Relaxed structures: Fm-3m LaSe(100) on Fm-3m MgO(100)

1 cell of LaSe(100) on 2 of MgO(100), with [01-1] along [001]; the film is strained by −2.7% and −2.7% in the plane and +0.8% along its normal. The learned potential PET-MAD placed the film on the substrate, for up to three pairs of terminations. DFT then relaxed up to 6 Å on each side of the interface, with the rest of the substrate held and the rest of the film rigid, and the same atoms of each slab alone.

The interface (4 La, 18 Mg, 18 O and 4 Se atoms), relaxed in r2SCAN+rVV10:
44
Lattice="2.9591 2.9591 0 -2.9591 2.9591 0 0 0 43.2" pbc="T T F"
O 1.477 1.479 6.972
Mg -0.003 2.959 6.988
Mg 2.956 2.959 6.988
O 1.477 4.438 6.972
Mg 1.477 1.479 9.076
O -0.003 2.958 9.095
O 2.956 2.959 9.095
Mg 1.477 4.439 9.076
O 1.478 1.479 11.188
Mg -0.002 2.959 11.17
Mg 2.957 2.959 11.17
O 1.478 4.438 11.188
O 0 0 13.27
Mg -1.48 1.48 13.27
Mg 1.48 1.48 13.27
O 0 2.959 13.27
Mg 0 0 15.363
O -1.48 1.48 15.363
O 1.48 1.48 15.363
Mg 0 2.959 15.363
O 0 0 17.455
Mg -1.48 1.48 17.455
Mg 1.48 1.48 17.455
O 0 2.959 17.455
Mg 0 0 19.557
O -1.48 1.479 19.554
O 1.479 1.479 19.561
Mg 0 2.959 19.557
O 0 2.958 21.664
O 2.959 2.958 21.664
Mg -1.48 4.438 21.658
Mg 1.479 4.438 21.657
O 1.479 4.438 23.668
Mg 0 2.958 23.779
Mg 2.958 2.958 23.779
O -1.48 4.437 23.969
Se 1.476 4.425 26.768
La -1.483 4.426 26.925
Se -1.484 4.417 29.911
La 1.475 4.417 29.901
Se 1.474 4.416 32.905
La -1.484 4.416 32.96
La 1.471 4.422 35.821
Se -1.487 4.422 36.159

The strained slab of Fm-3m LaSe(100) alone (4 La and 4 Se atoms), relaxed in r2SCAN+rVV10:
8
Lattice="2.9591 2.9591 0 -2.9591 2.9591 0 0 0 23.04" pbc="T T F"
Se 1.472 4.406 6.77
La -1.487 4.407 7.146
La 1.474 4.402 9.979
Se -1.484 4.403 10.059
Se 1.475 4.4 13.009
La -1.483 4.401 13.065
La 1.472 4.407 15.926
Se -1.487 4.407 16.263
